Relaxed crystal structures

BaMnTaO5 (P4/mmm), relaxed in r2SCAN+U:
{"group": "P4/mmm", "cell": {"a": 5.353, "c": 9.125}, "sites": [["Ba", "2e", 0, 0.5, 0.5], ["Mn", "2g", 0, 0, 0.2774], ["Ta", "2h", 0.5, 0.5, 0.2073], ["O", "1b", 0, 0, 0.5], ["O", "1c", 0.5, 0.5, 0], ["O", "8r", 0.2563, 0.2563, 0.273]]}

BaMnTaO5 (Pbam), relaxed in r2SCAN+U:
{"group": "Pbam", "cell": {"a": 8.394, "b": 9.029, "c": 6.113}, "sites": [["Ba", "4g", 0.1457, 0.1649, 0], ["Ta", "4f", 0, 0.5, 0.2583], ["Mn", "4h", 0.426, 0.3546, 0.5], ["O", "4e", 0, 0, 0.3009], ["O", "4g", 0.1423, 0.4531, 0], ["O", "4h", 0.1486, 0.4432, 0.5], ["O", "8i", 0.4177, 0.2043, 0.2707]]}

BaMnTaO5 (C2/m), relaxed in r2SCAN+U:
{"group": "C2/m", "cell": {"a": 7.941, "b": 7.678, "c": 7.014, "beta": 106.36}, "sites": [["Ba", "4g", 0, 0.248, 0], ["Mn", "4i", 0.8347, 0, 0.3269], ["Ta", "4i", 0.3241, 0, 0.3197], ["O", "4i", 0.2714, 0, 0.0331], ["O", "4i", 0.08, 0, 0.3255], ["O", "4i", 0.5948, 0, 0.3689], ["O", "8j", 0.3259, 0.2551, 0.2999]]}

BaMnTaO5 (P-1), relaxed in r2SCAN+U:
{"group": "P-1", "cell": {"a": 9.028, "b": 7.932, "c": 9.558, "alpha": 89.97, "beta": 103.36, "gamma": 77.3}, "sites": [["Ba", "2i", 0.7317, 0.5637, -0.0003], ["Ba", "2i", 0.7349, 0.0708, -0.0028], ["Ba", "1b", 0, 0, 0.5], ["Ba", "1g", 0, 0.5, 0.5], ["Mn", "2i", 0.0765, 0.7322, 0.2242], ["Ta", "2i", 0.0828, 0.2294, 0.2145], ["Mn", "2i", 0.3949, 0.6481, 0.3936], ["Mn", "2i", 0.4133, 0.1483, 0.3897], ["Ta", "2i", 0.6726, 0.8317, 0.3089], ["Ta", "2i", 0.6739, 0.3337, 0.3124], ["O", "2i", 0.0764, 0.9816, 0.2186], ["O", "2i", 0.0638, 0.4824, 0.2233], ["O", "2i", 0.2096, 0.6981, 0.4664], ["O", "2i", 0.2145, 0.1968, 0.4407], ["O", "2i", 0.2856, 0.6748, 0.2045], ["O", "2i", 0.3029, 0.1771, 0.198], ["O", "2i", 0.6812, 0.5806, 0.3246], ["O", "2i", 0.6465, 0.0874, 0.3355], ["O", "2i", 0.4881, 0.8663, 0.4051], ["O", "2i", 0.4883, 0.3888, 0.4022], ["O", "2i", 0.58, 0.8559, 0.1179], ["O", "2i", 0.5846, 0.3525, 0.1171], ["O", "2i", 0.8826, 0.7923, 0.2898], ["O", "2i", 0.8857, 0.2655, 0.2863], ["O", "2i", 0.0081, 0.2497, 0.0136]]}

BaMnTaO5 (C2/m), relaxed in r2SCAN+U:
{"group": "C2/m", "cell": {"a": 10.181, "b": 5.74, "c": 14.272, "beta": 102.73}, "sites": [["Ba", "4i", 0.0804, 0, 0.757], ["Ba", "4i", 0.3594, 0, 0.581], ["Mn", "2a", 0, 0, 0], ["Mn", "2c", 0, 0, 0.5], ["Mn", "4e", 0.25, 0.25, 0], ["Ta", "4i", 0.2795, 0, 0.3291], ["Ta", "4i", 0.4396, 0, 0.8387], ["O", "4i", 0.1492, 0, 0.4078], ["O", "4i", 0.1833, 0, 0.0619], ["O", "4i", 0.2991, 0, 0.9194], ["O", "4i", 0.4266, 0, 0.2424], ["O", "8j", 0.0383, 0.2412, 0.9165], ["O", "8j", 0.114, 0.2616, 0.594], ["O", "8j", 0.1709, 0.2609, 0.2469]]}

BaMnTaO5 (Pnma), relaxed in r2SCAN+U:
{"group": "Pnma", "cell": {"a": 6.26, "b": 3.917, "c": 18.154}, "sites": [["Ba", "4c", 0.7377, 0.75, 0.1793], ["Mn", "4c", 0.8418, 0.25, 0.0265], ["Ta", "4c", 0.2881, 0.25, 0.1136], ["O", "4c", 0.9816, 0.25, 0.1303], ["O", "4c", 0.7201, 0.25, 0.904], ["O", "4c", 0.1407, 0.25, -0.0055], ["O", "4c", 0.5815, 0.25, 0.0747], ["O", "4c", 0.3771, 0.25, 0.2106]]}

BaMnTaO5 (C2/m), relaxed in r2SCAN+U:
{"group": "C2/m", "cell": {"a": 10.177, "b": 5.738, "c": 28.537, "beta": 102.7}, "sites": [["Ba", "2a", 0, 0, 0], ["O", "2b", 0, 0.5, 0], ["O", "4e", 0.25, 0.25, 0], ["Ta", "4i", 0.3583, 0, 0.0392], ["O", "8j", 0.9606, 0.244, 0.079], ["O", "4i", 0.2219, 0, 0.0804], ["O", "4i", 0.7387, 0, 0.0899], ["Mn", "4i", 0.922, 0, 0.1206], ["Mn", "8j", 0.1717, 0.2505, 0.1207], ["O", "4i", 0.1052, 0, 0.1516], ["O", "4i", 0.6231, 0, 0.1613], ["O", "8j", 0.8835, 0.241, 0.1624], ["Ta", "4i", 0.482, 0, 0.2014], ["Ba", "4i", 0.8411, 0, 0.2422], ["O", "4i", 0.3482, 0, 0.2419], ["O", "8j", 0.0925, 0.261, 0.2442], ["Ta", "4i", 0.2008, 0, 0.2855], ["Ba", "4i", 0.5619, 0, 0.33], ["O", "4i", 0.0704, 0, 0.3247], ["O", "8j", 0.8074, 0.2619, 0.3239], ["Mn", "4i", 0.9203, 0, 0.3706], ["Ba", "4i", 0.2805, 0, 0.4123], ["O", "4i", 0.7733, 0, 0.4171], ["O", "8j", 0.0363, 0.2584, 0.4176], ["Ta", "4i", 0.6392, 0, 0.4555], ["Ba", "2c", 0, 0, 0.5], ["O", "2d", 0, 0.5, 0.5], ["O", "4f", 0.25, 0.25, 0.5]]}

BaMnTaO5 (C2/m), relaxed in r2SCAN+U:
{"group": "C2/m", "cell": {"a": 10.545, "b": 5.613, "c": 14.491, "beta": 106.18}, "sites": [["Ba", "4i", 0.0708, 0, 0.7531], ["Ba", "4i", 0.3518, 0, 0.5779], ["Ta", "2a", 0, 0, 0], ["Ta", "2c", 0, 0, 0.5], ["Mn", "4e", 0.25, 0.25, 0], ["Mn", "4i", 0.292, 0, 0.3292], ["Ta", "4i", 0.4192, 0, 0.8249], ["O", "4i", 0.1265, 0, 0.4222], ["O", "4i", 0.193, 0, 0.0655], ["O", "4i", 0.2904, 0, 0.9194], ["O", "4i", 0.4611, 0, 0.2499], ["O", "8j", 0.0306, 0.2469, 0.9125], ["O", "8j", 0.1074, 0.2548, 0.5852], ["O", "8j", 0.1895, 0.2517, 0.2517]]}

BaMnTaO5 (C2/m), relaxed in r2SCAN+U:
{"group": "C2/m", "cell": {"a": 10.267, "b": 5.828, "c": 14.265, "beta": 87.99}, "sites": [["Mn", "2a", 0, 0, 0], ["Mn", "4e", 0.25, 0.25, 0], ["Mn", "2d", 0, 0.5, 0.5], ["O", "4i", 0.1611, 0, 0.0623], ["O", "4i", 0.6963, 0, 0.0866], ["O", "8j", 0.9266, 0.2194, 0.0862], ["Ta", "4i", 0.8485, 0, 0.1794], ["Ba", "4i", 0.5135, 0, 0.2254], ["O", "4i", 0.0013, 0, 0.2565], ["O", "8j", 0.7602, 0.246, 0.2506], ["Ta", "4i", 0.174, 0, 0.3367], ["Ba", "4i", 0.8369, 0, 0.4223], ["O", "4i", 0.3274, 0, 0.4086], ["O", "8j", 0.0932, 0.2384, 0.4105]]}

BaMnTaO5 (P-1), relaxed in r2SCAN+U:
{"group": "P-1", "cell": {"a": 5.711, "b": 5.822, "c": 14.356, "alpha": 78.47, "beta": 102.04, "gamma": 119.29}, "sites": [["Mn", "1d", 0.5, 0, 0], ["Mn", "1c", 0, 0.5, 0], ["Mn", "1e", 0.5, 0.5, 0], ["Mn", "1h", 0.5, 0.5, 0.5], ["Ta", "2i", 0.0582, 0.9611, 0.1608], ["Ta", "2i", 0.7839, 0.2426, 0.3299], ["Ba", "2i", 0.4207, 0.6037, 0.2458], ["Ba", "2i", 0.1441, 0.8711, 0.4199], ["O", "2i", 0.1916, 0.8173, 0.093], ["O", "2i", 0.2008, 0.3177, 0.0828], ["O", "2i", 0.7034, 0.8329, 0.0885], ["O", "2i", 0.6878, 0.3108, 0.0615], ["O", "2i", 0.9325, 0.1182, 0.252], ["O", "2i", 0.9303, 0.6263, 0.2556], ["O", "2i", 0.4211, 0.1144, 0.2523], ["O", "2i", 0.6586, 0.9109, 0.4102], ["O", "2i", 0.1477, 0.3835, 0.4153], ["O", "2i", 0.6427, 0.3815, 0.4161]]}

BaMnTaO5 (P-1), relaxed in r2SCAN+U:
{"group": "P-1", "cell": {"a": 8.954, "b": 8.235, "c": 9.234, "alpha": 89.81, "beta": 104.33, "gamma": 77.28}, "sites": [["Ba", "2i", 0.7206, 0.5769, 0.0251], ["Ba", "2i", 0.7077, 0.0672, 0.0066], ["Ba", "1b", 0, 0, 0.5], ["Ba", "1g", 0, 0.5, 0.5], ["Ta", "2i", 0.089, 0.7453, 0.2244], ["Ta", "2i", 0.0902, 0.2409, 0.2161], ["Mn", "2i", 0.4417, 0.6391, 0.3824], ["Mn", "2i", 0.4273, 0.141, 0.3888], ["Mn", "2i", 0.6811, 0.8307, 0.3264], ["Ta", "2i", 0.6756, 0.3299, 0.3188], ["O", "2i", 0.0823, 0.9783, 0.2126], ["O", "2i", 0.0691, 0.4756, 0.217], ["O", "2i", 0.198, 0.7041, 0.4379], ["O", "2i", 0.2176, 0.193, 0.4361], ["O", "2i", 0.3003, 0.6689, 0.1888], ["O", "2i", 0.3022, 0.1783, 0.1881], ["O", "2i", 0.6825, 0.5605, 0.3387], ["O", "2i", 0.6407, 0.1043, 0.3492], ["O", "2i", 0.4814, 0.8643, 0.3983], ["O", "2i", 0.4739, 0.3955, 0.3989], ["O", "2i", 0.5862, 0.8539, 0.131], ["O", "2i", 0.5831, 0.3512, 0.1171], ["O", "2i", 0.8896, 0.7815, 0.2823], ["O", "2i", 0.8923, 0.2593, 0.2894], ["O", "2i", 0.0005, 0.2515, 0.0007]]}

BaMnNbO5 (P-1), relaxed in r2SCAN+U:
{"group": "P-1", "cell": {"a": 5.715, "b": 5.841, "c": 14.398, "alpha": 78.25, "beta": 102.17, "gamma": 119.34}, "sites": [["Mn", "1d", 0.5, 0, 0], ["Mn", "1c", 0, 0.5, 0], ["Mn", "1e", 0.5, 0.5, 0], ["Mn", "1h", 0.5, 0.5, 0.5], ["Nb", "2i", 0.0577, 0.9567, 0.1605], ["Nb", "2i", 0.7827, 0.2378, 0.3303], ["Ba", "2i", 0.4198, 0.5994, 0.2462], ["Ba", "2i", 0.1432, 0.8686, 0.4197], ["O", "2i", 0.1928, 0.8193, 0.093], ["O", "2i", 0.2021, 0.3214, 0.0816], ["O", "2i", 0.7044, 0.8365, 0.0885], ["O", "2i", 0.687, 0.3094, 0.0614], ["O", "2i", 0.9312, 0.1225, 0.2525], ["O", "2i", 0.9328, 0.6334, 0.2553], ["O", "2i", 0.4218, 0.1178, 0.2525], ["O", "2i", 0.6583, 0.9113, 0.4106], ["O", "2i", 0.1482, 0.3847, 0.4156], ["O", "2i", 0.6416, 0.3828, 0.4166]]}

BaMnNbO5 (P-1), relaxed in r2SCAN+U:
{"group": "P-1", "cell": {"a": 9.008, "b": 7.956, "c": 9.55, "alpha": 89.99, "beta": 103.43, "gamma": 77.19}, "sites": [["Ba", "2i", 0.7356, 0.5633, 0.0006], ["Ba", "2i", 0.7395, 0.0701, -0.002], ["Ba", "1b", 0, 0, 0.5], ["Ba", "1g", 0, 0.5, 0.5], ["Mn", "2i", 0.0765, 0.7323, 0.2257], ["Nb", "2i", 0.0834, 0.2293, 0.2138], ["Mn", "2i", 0.3947, 0.6481, 0.3942], ["Mn", "2i", 0.4143, 0.1482, 0.389], ["Nb", "2i", 0.6696, 0.8344, 0.3062], ["Nb", "2i", 0.6726, 0.3367, 0.3103], ["O", "2i", 0.0752, 0.9822, 0.2162], ["O", "2i", 0.061, 0.4824, 0.222], ["O", "2i", 0.2078, 0.6985, 0.465], ["O", "2i", 0.2158, 0.1967, 0.4386], ["O", "2i", 0.2846, 0.6743, 0.2039], ["O", "2i", 0.3033, 0.1771, 0.1958], ["O", "2i", 0.6818, 0.5807, 0.3222], ["O", "2i", 0.641, 0.0885, 0.3355], ["O", "2i", 0.487, 0.8642, 0.4049], ["O", "2i", 0.4882, 0.3905, 0.4025], ["O", "2i", 0.5784, 0.8567, 0.1163], ["O", "2i", 0.5841, 0.352, 0.1163], ["O", "2i", 0.8808, 0.7947, 0.2885], ["O", "2i", 0.8846, 0.2635, 0.2861], ["O", "2i", 0.0093, 0.25, 0.0126]]}

BaMnTaO5 (P-1), relaxed in r2SCAN+U:
{"group": "P-1", "cell": {"a": 5.715, "b": 5.788, "c": 7.755, "alpha": 92.03, "beta": 102, "gamma": 117.97}, "sites": [["Ba", "2i", 0.1274, 0.3098, 0.3559], ["Mn", "2i", 0.3008, 0.3753, 0.8383], ["Ta", "2i", 0.4111, 0.9265, 0.1808], ["O", "2i", 0.0894, 0.7709, 0.267], ["O", "2i", 0.2599, 0.9731, 0.9474], ["O", "2i", 0.3239, 0.5362, 0.0639], ["O", "2i", 0.3458, 0.1788, 0.6538], ["O", "2i", 0.4138, 0.7236, 0.6998]]}

BaFeTaO5 (P-1), relaxed in r2SCAN+U:
{"group": "P-1", "cell": {"a": 5.769, "b": 5.621, "c": 7.836, "alpha": 90.44, "beta": 103.02, "gamma": 117.19}, "sites": [["Ba", "2i", 0.127, 0.3035, 0.3515], ["Fe", "2i", 0.2907, 0.3798, 0.8381], ["Ta", "2i", 0.4124, 0.9216, 0.1787], ["O", "2i", 0.1033, 0.7922, 0.2698], ["O", "2i", 0.2674, 0.9997, 0.9482], ["O", "2i", 0.311, 0.5382, 0.0646], ["O", "2i", 0.3505, 0.1776, 0.6487], ["O", "2i", 0.3939, 0.7057, 0.7147]]}

BaFeTaO5 (R-3m), relaxed in r2SCAN+U:
{"group": "R-3m", "cell": {"a": 5.785, "c": 41.684}, "sites": [["Ba", "6c", 0, 0, 0.0848], ["Ba", "6c", 0, 0, 0.3602], ["Fe", "3a", 0, 0, 0], ["Fe", "9d", 0.5, 0, 0.5], ["Ta", "6c", 0, 0, 0.2767], ["Ta", "6c", 0, 0, 0.4466], ["O", "6c", 0, 0, 0.1885], ["O", "18h", 0.163, 0.837, 0.4155], ["O", "18h", 0.163, 0.837, 0.6953], ["O", "18h", 0.1643, 0.8357, 0.5292]]}
